Relaxed structures from a DFT study of the reaction O-Hf(C5H5)(NMe2)2* + NH3 → O-Hf(NH2)(NMe2)2* + CpH (co-reactant's ligand exchange; following O-H* + HfCp(NMe2)3 → O-Hf(C5H5)(NMe2)2* + HNMe2; the grafted Hf is bonded to one O of the surface) on α-cristobalite SiO2(101) with 4.9 single silanols per nm²

They can include metastable forms and reference structures, such as a clean host or a free molecule. Learned potentials proposed many of the starting structures, and made any amorphous part.

A slab (C9H35HfN3O64Si32), relaxed in r2SCAN+rVV10 with the first 40 atoms held:
144
Lattice="12.8567 0 0 -2.0524 12.6918 0 0 0 25" pbc="T T F"
H 7.08 2.814 6
H 3.353 5.987 6
H -0.375 9.16 6
H 8.755 12.333 6
H 1.73 0.184 6.474
H 10.859 3.357 6.474
H 7.132 6.53 6.474
H 3.405 9.703 6.474
O 5.86 1.102 7.332
O 2.133 4.275 7.332
O 11.262 7.448 7.332
O 7.535 10.621 7.332
Si 6.589 2.542 7.355
Si 2.862 5.715 7.355
Si -0.866 8.888 7.355
Si 8.264 12.061 7.355
Si 2.254 0.294 7.843
O 9.266 0.518 7.774
Si 11.383 3.467 7.843
O 5.539 3.691 7.774
Si 7.656 6.64 7.843
O 1.812 6.864 7.774
Si 3.929 9.813 7.843
O 10.942 10.037 7.774
O 0 2.816 7.898
O 9.129 5.989 7.898
O 5.402 9.162 7.898
O 1.675 12.335 7.898
Si 5.232 0.017 8.345
O 2.383 1.84 8.29
Si 1.505 3.19 8.345
O 11.512 5.013 8.29
Si 10.634 6.363 8.345
O 7.785 8.186 8.29
Si 6.907 9.536 8.345
O 4.058 11.358 8.29
O 7.806 2.577 8.414
O 4.078 5.75 8.414
O 0.351 8.923 8.414
O 9.48 12.096 8.414
Si 9.101 1.72 8.844
O 10.409 2.668 8.867
Si 5.379 4.892 8.854
O 6.68 5.849 8.864
Si 1.65 8.065 8.854
O 2.954 9.018 8.864
Si 10.776 11.239 8.853
O -0.774 12.189 8.866
O 5.227 0.628 9.848
O 1.557 3.825 9.823
O 10.677 6.994 9.829
O 6.971 10.17 9.821
O 8.841 1.156 10.331
O 5.208 4.325 10.358
O 1.463 7.487 10.353
O 10.541 10.683 10.351
O 9.262 5.279 11.221
O 5.511 8.473 11.195
Si 6.298 9.89 11.25
Si 4.631 0.369 11.331
O 0.158 2.137 11.259
Si 0.926 3.564 11.279
Si 10.033 6.704 11.273
O 1.784 11.653 11.316
O -0.117 4.753 11.605
O 9.001 7.894 11.632
O 5.273 11.089 11.574
Si 9.415 1.309 11.832
O 3.632 1.565 11.756
O 10.889 0.666 11.892
Si 5.709 4.518 11.887
Si 1.946 7.678 11.886
Si 11.06 10.848 11.876
O -0.33 10.201 12.012
O 7.184 3.903 12.114
O 3.43 7.075 12.114
Si 12.388 1.089 12.328
O 9.562 2.861 12.272
O 5.823 6.085 12.28
Si 4.977 7.456 12.341
O 2.042 9.228 12.31
O -1.682 12.4 12.326
O 5.832 0.363 12.421
O 2.098 3.603 12.389
Si 8.736 4.248 12.362
O 11.181 6.698 12.409
O 7.445 9.883 12.39
Si 1.189 10.606 12.406
Si 5.108 12.195 12.747
O 8.419 0.516 12.824
Si 3.401 2.743 12.845
Si -0.341 5.853 12.78
Si 8.771 9.034 12.758
O 10.033 10.041 12.841
O 4.677 3.748 12.856
O 0.932 6.862 12.851
O 12.438 1.735 13.817
O 8.959 4.937 13.827
O 5.164 8.186 13.797
H 12.245 2.675 13.917
O 1.299 11.226 13.873
H 6.065 8.182 14.148
H 4.908 10.461 14.106
H 9.859 4.888 14.177
O -0.608 5.116 14.191
O 8.439 8.324 14.19
O 4.972 11.422 14.172
O 3.065 2.246 14.332
H 8.751 7.418 14.299
H 0.23 4.945 14.762
H 3.391 1.475 14.879
H 2.845 8.738 14.939
H 10.683 11.873 14.878
H 1.334 0.164 15.017
H 2.295 5.379 15.035
H 2.034 3.789 15.273
H 5.757 0.23 15.504
N 1.661 4.718 15.472
C -1.428 12.244 15.589
Hf 1.188 11.243 15.844
C 2.554 9.159 15.89
H 5.386 1.896 15.962
C 5.24 0.844 16.243
H 10.375 9.932 16.211
H 0.116 0.232 16.287
N 3.818 0.511 16.293
H 0.605 8.169 16.314
H 4.203 10.603 16.309
N -0.768 11.146 16.286
H 1.718 4.872 16.472
C 1.379 8.859 16.619
C 3.277 10.141 16.613
C 11.117 10.298 16.934
H 3.259 2.39 17.08
H 5.728 0.691 17.217
H 2.08 1.09 17.335
C 3.146 1.319 17.301
H -1.265 9.434 17.395
H 10.567 10.844 17.714
C 1.381 9.652 17.795
C 2.551 10.441 17.791
H 3.566 1.149 18.303
H 2.836 11.162 18.542
H 0.614 9.67 18.552

A slab (C9H35HfN3O64Si32), relaxed in r2SCAN+rVV10 with the first 40 atoms held:
144
Lattice="12.8567 0 0 -2.0524 12.6918 0 0 0 25" pbc="T T F"
H 7.08 2.814 6
H 3.353 5.987 6
H -0.375 9.16 6
H 8.755 12.333 6
H 1.73 0.184 6.474
H 10.859 3.357 6.474
H 7.132 6.53 6.474
H 3.405 9.703 6.474
O 5.86 1.102 7.332
O 2.133 4.275 7.332
O 11.262 7.448 7.332
O 7.535 10.621 7.332
Si 6.589 2.542 7.355
Si 2.862 5.715 7.355
Si -0.866 8.888 7.355
Si 8.264 12.061 7.355
Si 2.254 0.294 7.843
O 9.266 0.518 7.774
Si 11.383 3.467 7.843
O 5.539 3.691 7.774
Si 7.656 6.64 7.843
O 1.812 6.864 7.774
Si 3.929 9.813 7.843
O 10.942 10.037 7.774
O 0 2.816 7.898
O 9.129 5.989 7.898
O 5.402 9.162 7.898
O 1.675 12.335 7.898
Si 5.232 0.017 8.345
O 2.383 1.84 8.29
Si 1.505 3.19 8.345
O 11.512 5.013 8.29
Si 10.634 6.363 8.345
O 7.785 8.186 8.29
Si 6.907 9.536 8.345
O 4.058 11.358 8.29
O 7.806 2.577 8.414
O 4.078 5.75 8.414
O 0.351 8.923 8.414
O 9.48 12.096 8.414
Si 1.649 8.065 8.848
Si 10.776 11.241 8.841
Si 9.112 1.722 8.857
O 10.406 2.684 8.862
Si 5.372 4.888 8.87
O 6.679 5.843 8.863
O 2.955 9.017 8.867
O -0.772 12.185 8.867
O 5.235 0.619 9.845
O 1.52 3.9 9.777
O 10.675 6.999 9.827
O 6.958 10.154 9.833
O 10.518 10.666 10.328
O 8.987 1.166 10.372
O 5.167 4.346 10.383
O 1.435 7.503 10.351
O 0.173 2.181 11.208
Si 0.906 3.629 11.233
O 9.165 5.356 11.217
Si 4.61 0.456 11.332
Si 9.985 6.749 11.255
O 5.484 8.506 11.258
Si 6.285 9.917 11.272
O 1.754 11.736 11.389
O 3.633 1.687 11.646
O -0.175 4.798 11.563
O 8.986 7.975 11.58
O 5.288 11.142 11.583
Si 11.057 10.882 11.83
Si 9.461 1.402 11.909
Si 5.604 4.514 11.941
Si 1.906 7.72 11.879
O -0.345 10.21 11.997
O 7.103 3.937 12.148
O 3.374 7.105 12.122
O 10.952 0.868 12.212
O -1.653 12.43 12.237
O 9.5 2.972 12.292
O 2.095 3.758 12.288
O 5.739 6.092 12.328
O 2.017 9.27 12.303
O 5.829 0.431 12.408
Si 12.53 1.184 12.395
Si 8.64 4.331 12.367
O 11.124 6.748 12.412
Si 4.918 7.473 12.377
O 7.439 9.916 12.415
Si 1.164 10.651 12.427
Si -0.394 5.889 12.727
Si 8.778 9.075 12.746
Si 5.106 12.266 12.74
O 8.42 0.581 12.833
O 0.839 6.947 12.841
O 10.044 10.092 12.841
Si 3.272 2.755 12.852
O 4.601 3.735 12.928
O 0.054 1.858 13.816
O 8.866 5.069 13.816
O 5.069 8.204 13.84
O 1.2 11.17 13.938
H 1.053 1.937 13.993
O 2.71 2.066 14.146
H 4.871 10.54 14.109
H 9.761 4.98 14.17
O -0.678 5.166 14.161
H 8.677 7.362 14.167
H 5.948 8.174 14.235
O 8.572 8.323 14.179
O 4.966 11.499 14.171
H -0.308 4.28 14.276
H 0.02 8.439 14.276
H -1.241 9.462 14.257
H -1.162 11.995 14.796
N -0.503 9.095 14.857
H 5.302 0.13 15.068
H 3.038 0.831 15.194
H 3.034 8.676 15.215
H 10.22 11.327 15.503
H -0.975 8.546 15.568
H 4.98 1.761 15.683
C -1.727 11.899 15.738
C 4.878 0.693 15.894
Hf 0.806 10.809 15.86
H 0.027 0.23 15.999
N 3.446 0.356 16.045
C 2.633 9.122 16.114
H 3.874 10.948 16.335
H 1.021 7.709 16.709
C 3.08 10.321 16.711
H 5.42 0.456 16.811
N -0.929 11.27 16.783
C 1.567 8.621 16.899
H 3.136 2.179 17.062
H 1.813 1.006 17.211
C 2.894 1.119 17.178
C 2.286 10.563 17.862
C 1.358 9.504 17.981
H 10.309 10.625 17.973
C -1.635 11.235 18.037
H 3.312 0.759 18.12
H -1.95 12.244 18.344
H 2.381 11.402 18.534
H 0.615 9.388 18.754
H -1.005 10.829 18.827

A slab (C9H35HfN3O64Si32), relaxed in r2SCAN+rVV10 with the first 40 atoms held:
144
Lattice="12.8567 0 0 -2.0524 12.6918 0 0 0 25" pbc="T T F"
H 7.08 2.814 6
H 3.353 5.987 6
H -0.375 9.16 6
H 8.755 12.333 6
H 1.73 0.184 6.474
H 10.859 3.357 6.474
H 7.132 6.53 6.474
H 3.405 9.703 6.474
O 5.86 1.102 7.332
O 2.133 4.275 7.332
O 11.262 7.448 7.332
O 7.535 10.621 7.332
Si 6.589 2.542 7.355
Si 2.862 5.715 7.355
Si -0.866 8.888 7.355
Si 8.264 12.061 7.355
Si 2.254 0.294 7.843
O 9.266 0.518 7.774
Si 11.383 3.467 7.843
O 5.539 3.691 7.774
Si 7.656 6.64 7.843
O 1.812 6.864 7.774
Si 3.929 9.813 7.843
O 10.942 10.037 7.774
O 0 2.816 7.898
O 9.129 5.989 7.898
O 5.402 9.162 7.898
O 1.675 12.335 7.898
Si 5.232 0.017 8.345
O 2.383 1.84 8.29
Si 1.505 3.19 8.345
O 11.512 5.013 8.29
Si 10.634 6.363 8.345
O 7.785 8.186 8.29
Si 6.907 9.536 8.345
O 4.058 11.358 8.29
O 7.806 2.577 8.414
O 4.078 5.75 8.414
O 0.351 8.923 8.414
O 9.48 12.096 8.414
Si 10.779 11.24 8.845
Si 9.108 1.721 8.854
O 10.409 2.676 8.865
Si 5.375 4.894 8.868
O 6.684 5.842 8.863
Si 1.643 8.063 8.85
O 2.953 9.012 8.866
O -0.773 12.192 8.865
O 5.225 0.619 9.849
O 1.542 3.877 9.795
O 10.688 6.999 9.821
O 6.975 10.128 9.845
O 1.37 7.487 10.333
O 10.557 10.67 10.337
O 8.934 1.164 10.363
O 5.187 4.373 10.392
O 0.156 2.132 11.156
Si 0.89 3.577 11.228
O 9.216 5.325 11.214
O 5.502 8.453 11.247
Si 4.626 0.364 11.331
Si 10.015 6.734 11.252
Si 6.305 9.854 11.285
O 1.797 11.638 11.349
O -0.183 4.729 11.591
O 9.006 7.949 11.575
O 5.31 11.093 11.582
O 3.618 1.563 11.725
Si 9.429 1.371 11.892
Si 5.64 4.555 11.944
O 3.377 7.001 11.941
Si 1.904 7.639 11.852
Si 11.082 10.867 11.851
O -0.325 10.2 12.035
O 10.918 0.796 12.122
O 7.129 3.964 12.16
O -1.634 12.43 12.245
Si 12.477 1.141 12.326
O 9.496 2.931 12.304
O 2.061 3.619 12.328
O 2.03 9.182 12.301
O 5.838 0.37 12.408
Si 8.678 4.32 12.375
O 5.728 6.102 12.413
O 11.162 6.735 12.393
Si 4.859 7.473 12.384
Si 1.205 10.57 12.423
O 7.436 9.834 12.454
Si -0.387 5.849 12.742
Si 5.119 12.208 12.738
O 8.417 0.541 12.843
Si 3.333 2.736 12.811
O 0.895 6.828 12.834
Si 8.819 9.044 12.751
O 10.022 10.12 12.822
O 4.627 3.71 12.888
O -0.125 1.885 13.759
O 8.922 5.054 13.819
O 4.77 8.262 13.778
O 1.337 11.16 13.906
H 0.812 1.966 14.02
H 9.835 5.022 14.139
H 8.729 7.303 14.134
H 4.68 10.511 14.054
O 2.813 2.152 14.221
H -0.452 4.191 14.233
O -0.736 5.111 14.155
O 8.757 8.269 14.185
O 4.977 11.427 14.165
H 5.464 8.446 14.507
H 10.686 11.651 14.849
H 3.217 1.469 14.851
H -0.741 12.677 14.903
H 3.009 8.805 15.216
H 5.642 0.422 15.329
H 7.33 8.729 15.545
C -1.442 12.108 15.528
H 6.375 10.054 15.59
N 6.375 9.044 15.692
H 5.21 2.07 15.8
Hf 1.21 11.28 15.871
C 5.129 1.013 16.09
C 2.691 9.306 16.12
H 0.083 0.144 16.16
N 3.729 0.609 16.2
H 10.481 9.786 16.341
N -0.741 11.105 16.318
H 4.23 10.903 16.372
H 6.085 8.824 16.637
H 0.819 8.235 16.661
C 3.348 10.4 16.739
C 1.539 9.008 16.885
H 5.668 0.89 17.041
H 3.08 2.459 16.994
C 11.184 10.267 17.034
C 3.055 1.388 17.234
H 2.01 1.086 17.323
H -1.153 9.483 17.583
H 10.59 10.852 17.751
C 2.607 10.768 17.889
C 1.491 9.91 17.978
H 3.534 1.257 18.215
H 2.842 11.58 18.561
H 0.725 9.952 18.736

A slab (C9H35HfN3O64Si32), relaxed in r2SCAN+rVV10 with the first 40 atoms held:
144
Lattice="12.8567 0 0 -2.0524 12.6918 0 0 0 25" pbc="T T F"
H 7.08 2.814 6
H 3.353 5.987 6
H -0.375 9.16 6
H 8.755 12.333 6
H 1.73 0.184 6.474
H 10.859 3.357 6.474
H 7.132 6.53 6.474
H 3.405 9.703 6.474
O 5.86 1.102 7.332
O 2.133 4.275 7.332
O 11.262 7.448 7.332
O 7.535 10.621 7.332
Si 6.589 2.542 7.355
Si 2.862 5.715 7.355
Si -0.866 8.888 7.355
Si 8.264 12.061 7.355
Si 2.254 0.294 7.843
O 9.266 0.518 7.774
Si 11.383 3.467 7.843
O 5.539 3.691 7.774
Si 7.656 6.64 7.843
O 1.812 6.864 7.774
Si 3.929 9.813 7.843
O 10.942 10.037 7.774
O 0 2.816 7.898
O 9.129 5.989 7.898
O 5.402 9.162 7.898
O 1.675 12.335 7.898
Si 5.232 0.017 8.345
O 2.383 1.84 8.29
Si 1.505 3.19 8.345
O 11.512 5.013 8.29
Si 10.634 6.363 8.345
O 7.785 8.186 8.29
Si 6.907 9.536 8.345
O 4.058 11.358 8.29
O 7.806 2.577 8.414
O 4.078 5.75 8.414
O 0.351 8.923 8.414
O 9.48 12.096 8.414
Si 9.109 1.721 8.848
Si 10.778 11.24 8.844
O 10.407 2.679 8.863
Si 5.375 4.892 8.864
O 6.681 5.844 8.864
Si 1.646 8.064 8.851
O 2.954 9.014 8.866
O -0.774 12.191 8.865
O 1.547 3.873 9.798
O 10.644 7.004 9.828
O 6.974 10.147 9.83
O 5.24 0.606 9.858
O 8.953 1.141 10.346
O 1.403 7.488 10.34
O 10.549 10.669 10.335
O 5.18 4.348 10.377
O 0.14 2.141 11.152
Si 0.894 3.577 11.232
Si 4.634 0.349 11.338
O 9.201 5.351 11.264
Si 10.006 6.755 11.285
O 5.492 8.505 11.267
Si 6.297 9.911 11.267
O 1.79 11.63 11.335
O 5.3 11.146 11.544
O -0.165 4.739 11.596
O 3.63 1.557 11.719
O 9.004 7.966 11.664
Si 11.096 10.873 11.841
Si 9.446 1.368 11.87
Si 5.652 4.525 11.922
Si 1.925 7.645 11.862
O 3.404 7.017 11.991
O -0.321 10.18 12.004
O 10.927 0.771 12.135
O 7.132 3.913 12.126
O 9.531 2.933 12.246
O -1.603 12.438 12.222
Si 12.487 1.136 12.318
O 2.062 3.594 12.337
O 2.049 9.189 12.312
Si 8.674 4.296 12.383
O 5.76 6.084 12.353
O 11.184 6.748 12.392
Si 4.912 7.458 12.368
O 7.446 9.923 12.41
Si 1.201 10.568 12.414
O 5.811 0.332 12.456
Si -0.372 5.859 12.748
O 8.422 0.564 12.822
Si 3.345 2.722 12.812
O 0.915 6.835 12.838
Si 8.803 9.117 12.78
O 10.034 10.162 12.838
Si 5.125 12.212 12.758
O 4.63 3.711 12.879
O -0.122 1.868 13.758
O 5.047 8.116 13.849
O 8.851 4.944 13.864
H 4.93 9.072 13.94
O 1.291 11.164 13.893
H 0.812 1.951 14.026
O 2.845 2.132 14.227
H -0.438 4.207 14.245
O -0.708 5.129 14.165
H 9.759 5.06 14.174
O 5.057 11.409 14.158
O 8.687 8.515 14.287
H 8.153 7.722 14.399
H 8.018 11.847 14.605
H 5.949 11.372 14.653
H 3.26 1.445 14.84
H 10.682 11.69 14.879
H -0.726 12.689 14.892
H 2.653 8.555 15.128
H 5.688 0.268 15.335
H 7.852 10.371 15.283
N 7.474 11.315 15.279
C -1.432 12.154 15.539
H 5.31 1.95 15.733
Hf 1.204 11.245 15.864
C 2.473 9.11 16.037
C 5.196 0.909 16.069
H 4.194 10.52 16.095
H 0.112 0.22 16.152
N 3.785 0.552 16.207
H 7.647 11.724 16.19
N -0.747 11.164 16.354
H 10.449 9.878 16.469
C 3.297 10.139 16.557
H 0.551 8.264 16.765
C 1.367 8.957 16.903
H 5.735 0.811 17.023
H 3.212 2.431 16.991
C 11.166 10.393 17.125
C 3.152 1.363 17.24
H 2.098 1.099 17.343
H -1.186 9.64 17.728
C 2.703 10.613 17.753
H 10.587 11.039 17.803
C 1.51 9.886 17.964
H 3.636 1.224 18.217
H 3.085 11.405 18.38
H 0.822 10.03 18.783

A slab (C9H32HfN2O64Si32), relaxed in r2SCAN+rVV10 with the first 40 atoms held:
140
Lattice="12.8567 0 0 -2.0524 12.6918 0 0 0 25" pbc="T T F"
H 7.08 2.814 6
H 3.353 5.987 6
H -0.375 9.16 6
H 8.755 12.333 6
H 1.73 0.184 6.474
H 10.859 3.357 6.474
H 7.132 6.53 6.474
H 3.405 9.703 6.474
O 5.86 1.102 7.332
O 2.133 4.275 7.332
O 11.262 7.448 7.332
O 7.535 10.621 7.332
Si 6.589 2.542 7.355
Si 2.862 5.715 7.355
Si -0.866 8.888 7.355
Si 8.264 12.061 7.355
Si 2.254 0.294 7.843
O 9.266 0.518 7.774
Si 11.383 3.467 7.843
O 5.539 3.691 7.774
Si 7.656 6.64 7.843
O 1.812 6.864 7.774
Si 3.929 9.813 7.843
O 10.942 10.037 7.774
O 0 2.816 7.898
O 9.129 5.989 7.898
O 5.402 9.162 7.898
O 1.675 12.335 7.898
Si 5.232 0.017 8.345
O 2.383 1.84 8.29
Si 1.505 3.19 8.345
O 11.512 5.013 8.29
Si 10.634 6.363 8.345
O 7.785 8.186 8.29
Si 6.907 9.536 8.345
O 4.058 11.358 8.29
O 7.806 2.577 8.414
O 4.078 5.75 8.414
O 0.351 8.923 8.414
O 9.48 12.096 8.414
Si 9.11 1.724 8.844
Si 10.776 11.239 8.849
O 10.408 2.681 8.863
Si 5.375 4.889 8.858
O 6.678 5.846 8.864
Si 1.649 8.064 8.857
O 2.954 9.018 8.864
O -0.773 12.187 8.866
O 1.543 3.878 9.796
O 10.664 7.014 9.82
O 6.944 10.148 9.836
O 5.229 0.613 9.854
O 8.95 1.153 10.343
O 10.522 10.68 10.342
O 5.188 4.293 10.351
O 1.454 7.497 10.359
O 0.162 2.142 11.165
Si 0.89 3.591 11.233
O 9.158 5.383 11.214
Si 4.603 0.383 11.331
Si 9.984 6.774 11.256
O 5.454 8.541 11.297
Si 6.268 9.94 11.281
O 1.766 11.663 11.352
O -0.179 4.752 11.582
O 8.99 7.999 11.599
O 5.303 11.197 11.575
O 3.601 1.597 11.694
Si 9.456 1.409 11.858
Si 5.662 4.507 11.888
Si 1.919 7.681 11.901
Si 11.057 10.865 11.856
O -0.35 10.187 11.991
O 10.926 0.802 12.119
O 7.142 3.908 12.136
O 3.395 7.075 12.133
O 9.561 2.979 12.213
O 5.781 6.083 12.222
Si 12.485 1.145 12.331
O 2.058 3.643 12.338
O 2.01 9.228 12.338
O -1.639 12.426 12.255
O 5.788 0.402 12.443
Si 8.681 4.325 12.352
O 11.139 6.749 12.39
Si 4.94 7.45 12.39
O 7.421 9.956 12.424
Si 1.157 10.603 12.425
Si -0.401 5.871 12.733
Si 5.11 12.306 12.74
O 8.407 0.645 12.814
Si 3.335 2.754 12.804
O 0.873 6.861 12.835
Si 8.756 9.103 12.759
O 10.012 10.117 12.849
O 4.632 3.73 12.867
O -0.121 1.891 13.762
O 8.916 5.006 13.819
O 5.148 8.048 13.887
O 1.198 11.221 13.896
H 0.812 1.955 14.039
H 9.828 4.965 14.142
O -0.75 5.132 14.145
O 2.839 2.154 14.214
H -0.434 4.225 14.243
H 6.054 8.052 14.217
O 8.444 8.366 14.179
O 4.967 11.592 14.194
H 8.77 7.465 14.285
H 5.74 11.106 14.495
H 3.267 1.48 14.84
H -0.809 12.577 14.797
H 3.821 9.754 15.209
H 10.585 11.682 15.185
H 5.751 0.403 15.308
H 1.646 8.219 15.33
H 5.297 2.082 15.643
C -1.434 12.236 15.63
Hf 1.225 11.328 15.87
C 5.237 1.05 16.017
C 3.117 9.738 16.025
H 0.213 0.439 16.121
C 1.962 8.926 16.085
N 3.846 0.634 16.188
N -0.665 11.414 16.553
H 5.787 1.016 16.968
H 3.272 2.516 16.964
C 3.215 1.451 17.224
C 3.148 10.543 17.191
H 2.166 1.182 17.341
C 1.279 9.223 17.285
H 10.566 10.284 17.286
H 3.905 11.272 17.438
H 0.353 8.774 17.605
C -1.49 10.949 17.64
C 2.008 10.222 17.973
H 10.882 11.795 18.148
H 3.713 1.323 18.195
H -0.899 10.413 18.38
H 1.738 10.673 18.916

A slab (C9H32HfN2O64Si32), relaxed in r2SCAN+rVV10 with the first 40 atoms held:
140
Lattice="12.8567 0 0 -2.0524 12.6918 0 0 0 25" pbc="T T F"
H 7.08 2.814 6
H 3.353 5.987 6
H -0.375 9.16 6
H 8.755 12.333 6
H 1.73 0.184 6.474
H 10.859 3.357 6.474
H 7.132 6.53 6.474
H 3.405 9.703 6.474
O 5.86 1.102 7.332
O 2.133 4.275 7.332
O 11.262 7.448 7.332
O 7.535 10.621 7.332
Si 6.589 2.542 7.355
Si 2.862 5.715 7.355
Si -0.866 8.888 7.355
Si 8.264 12.061 7.355
Si 2.254 0.294 7.843
O 9.266 0.518 7.774
Si 11.383 3.467 7.843
O 5.539 3.691 7.774
Si 7.656 6.64 7.843
O 1.812 6.864 7.774
Si 3.929 9.813 7.843
O 10.942 10.037 7.774
O 0 2.816 7.898
O 9.129 5.989 7.898
O 5.402 9.162 7.898
O 1.675 12.335 7.898
Si 5.232 0.017 8.345
O 2.383 1.84 8.29
Si 1.505 3.19 8.345
O 11.512 5.013 8.29
Si 10.634 6.363 8.345
O 7.785 8.186 8.29
Si 6.907 9.536 8.345
O 4.058 11.358 8.29
O 7.806 2.577 8.414
O 4.078 5.75 8.414
O 0.351 8.923 8.414
O 9.48 12.096 8.414
Si 9.11 1.722 8.845
Si 10.778 11.239 8.845
O 10.408 2.679 8.864
Si 5.374 4.891 8.863
O 6.68 5.845 8.864
Si 1.645 8.064 8.851
O 2.954 9.014 8.866
O -0.773 12.19 8.864
O 1.555 3.882 9.793
O 10.645 7.005 9.827
O 6.968 10.139 9.837
O 5.243 0.605 9.859
O 8.949 1.141 10.343
O 1.401 7.489 10.34
O 10.548 10.67 10.335
O 5.18 4.334 10.372
O 0.181 2.127 11.138
Si 0.911 3.572 11.229
Si 4.638 0.338 11.337
O 9.2 5.358 11.263
Si 10.009 6.76 11.287
O 5.503 8.489 11.285
Si 6.316 9.89 11.284
O 1.819 11.608 11.337
O -0.159 4.72 11.6
O 5.311 11.121 11.579
O 3.628 1.532 11.732
O 9.015 7.974 11.666
Si -1.751 10.863 11.839
Si 9.477 1.377 11.854
Si 5.664 4.499 11.914
Si 1.93 7.631 11.861
O 3.408 7 11.974
O -0.307 10.169 11.979
O 10.955 0.775 12.089
O 7.146 3.89 12.105
O 9.556 2.939 12.233
O -1.583 12.428 12.222
Si 12.512 1.129 12.304
O 2.085 3.598 12.328
O 5.768 6.057 12.346
O 2.058 9.172 12.325
O 5.829 0.334 12.449
Si 8.682 4.293 12.374
O 11.193 6.739 12.387
Si 4.916 7.426 12.367
O 7.457 9.911 12.43
Si 1.208 10.552 12.411
Si -0.368 5.845 12.748
Si 5.154 12.241 12.732
O 8.453 0.573 12.815
Si 3.352 2.71 12.816
O 0.923 6.818 12.836
Si 8.821 9.111 12.806
O 10.056 10.151 12.841
O 4.651 3.68 12.878
O -0.111 1.874 13.739
O 8.84 4.927 13.862
O 5.041 8.056 13.861
O 1.282 11.158 13.888
H 0.819 1.953 14.02
H 4.88 9 13.969
O 2.84 2.133 14.231
H -0.45 4.19 14.239
O -0.703 5.118 14.166
H 9.742 5.061 14.18
O 5.076 11.475 14.181
O 8.726 8.49 14.298
H 8.143 7.737 14.428
H 5.903 11.505 14.67
H 3.23 1.435 14.849
H 10.618 11.702 14.872
H -0.766 12.667 14.873
H 2.554 8.515 15.113
H 5.629 0.275 15.349
C -1.481 12.149 15.526
H 5.249 1.943 15.793
Hf 1.139 11.227 15.859
C 2.386 9.073 16.022
H 0.086 0.226 16.142
C 5.134 0.894 16.1
H 4.126 10.461 16.08
N 3.724 0.532 16.218
N -0.809 11.144 16.337
H 10.367 9.884 16.456
C 3.221 10.093 16.539
H 0.458 8.249 16.756
C 1.282 8.933 16.892
H 3.137 2.405 17.009
H 5.669 0.771 17.053
C 11.094 10.384 17.11
H 2.026 1.066 17.346
C 3.079 1.335 17.252
H -1.264 9.623 17.708
C 2.638 10.575 17.737
H 10.53 11.037 17.792
C 1.439 9.86 17.952
H 3.556 1.192 18.231
H 3.032 11.361 18.364
H 0.754 10.011 18.773

A slab (C4H29HfN3O64Si32), relaxed in r2SCAN+rVV10 with the first 40 atoms held:
133
Lattice="12.8567 0 0 -2.0524 12.6918 0 0 0 25" pbc="T T F"
H 7.08 2.814 6
H 3.353 5.987 6
H -0.375 9.16 6
H 8.755 12.333 6
H 1.73 0.184 6.474
H 10.859 3.357 6.474
H 7.132 6.53 6.474
H 3.405 9.703 6.474
O 5.86 1.102 7.332
O 2.133 4.275 7.332
O 11.262 7.448 7.332
O 7.535 10.621 7.332
Si 6.589 2.542 7.355
Si 2.862 5.715 7.355
Si -0.866 8.888 7.355
Si 8.264 12.061 7.355
Si 2.254 0.294 7.843
O 9.266 0.518 7.774
Si 11.383 3.467 7.843
O 5.539 3.691 7.774
Si 7.656 6.64 7.843
O 1.812 6.864 7.774
Si 3.929 9.813 7.843
O 10.942 10.037 7.774
O 0 2.816 7.898
O 9.129 5.989 7.898
O 5.402 9.162 7.898
O 1.675 12.335 7.898
Si 5.232 0.017 8.345
O 2.383 1.84 8.29
Si 1.505 3.19 8.345
O 11.512 5.013 8.29
Si 10.634 6.363 8.345
O 7.785 8.186 8.29
Si 6.907 9.536 8.345
O 4.058 11.358 8.29
O 7.806 2.577 8.414
O 4.078 5.75 8.414
O 0.351 8.923 8.414
O 9.48 12.096 8.414
Si 9.107 1.719 8.854
O 10.407 2.677 8.865
Si 5.379 4.893 8.852
O 6.68 5.85 8.863
Si 1.651 8.063 8.851
O 2.951 9.021 8.863
Si 10.779 11.237 8.853
O -0.776 12.193 8.864
O 5.228 0.665 9.823
O 1.521 3.831 9.824
O 10.658 7.01 9.821
O 6.917 10.193 9.82
O 1.471 7.454 10.336
O 10.569 10.661 10.347
O 8.937 1.147 10.36
O 5.203 4.321 10.351
O 9.195 5.358 11.238
O 5.449 8.546 11.231
Si 4.547 0.464 11.272
O 0.07 2.179 11.26
Si 0.853 3.599 11.268
Si 9.983 6.774 11.261
Si 6.25 9.952 11.263
O 1.709 11.744 11.276
O 3.567 1.696 11.613
O -0.169 4.812 11.588
O 8.963 7.982 11.59
O 5.235 11.159 11.623
Si 9.41 1.373 11.895
Si 5.67 4.557 11.885
Si 1.937 7.704 11.868
Si 11.068 10.862 11.876
O -0.324 10.232 12.087
O 10.874 0.766 12.181
O 7.137 3.941 12.157
O 5.803 6.13 12.23
O 3.407 7.098 12.153
O 2.059 9.276 12.177
O -1.667 12.428 12.25
O 9.513 2.941 12.262
O 5.746 0.497 12.369
Si 12.433 1.125 12.396
O 2.001 3.64 12.402
Si 8.685 4.32 12.38
O 11.138 6.794 12.394
Si 4.952 7.493 12.366
O 7.413 9.968 12.386
Si 1.217 10.646 12.377
Si -0.389 5.935 12.736
Si 8.735 9.102 12.738
Si 5.001 12.321 12.718
O 8.34 0.596 12.84
Si 3.337 2.804 12.789
O 4.611 3.809 12.843
O 0.879 6.935 12.826
O 10.009 10.091 12.835
O 8.925 5.002 13.843
O 5.199 8.175 13.829
O 1.484 11.222 13.836
O -0.163 1.781 13.865
H 6.117 8.159 14.137
H 0.756 1.775 14.171
O 3.026 2.13 14.214
H 9.837 4.97 14.164
O -0.736 5.218 14.159
O 8.371 8.375 14.153
O 4.627 11.638 14.174
H -0.304 4.378 14.349
H 8.745 7.501 14.309
H 4.936 10.737 14.343
H 3.783 1.692 14.73
H 5.873 1.342 15.264
H -0.213 12.674 15.351
Hf 2.47 11.613 15.509
N 5.02 0.953 15.648
H 3.463 8.065 15.8
H 1.898 8.887 15.876
C 2.885 8.818 16.349
N 3.55 10.112 16.34
H 5.52 9.344 16.436
H -1.154 11.599 16.391
C -0.307 12.3 16.373
H 4.82 1.455 16.506
N 0.923 11.654 16.8
C 4.861 10.064 16.945
H 5.34 11.045 16.908
H 1.487 0.459 17.019
H 2.727 8.451 17.374
H 4.811 9.756 18
C 0.804 11.101 18.131
H -0.012 10.366 18.188
H 1.732 10.608 18.422
H 0.586 11.882 18.874
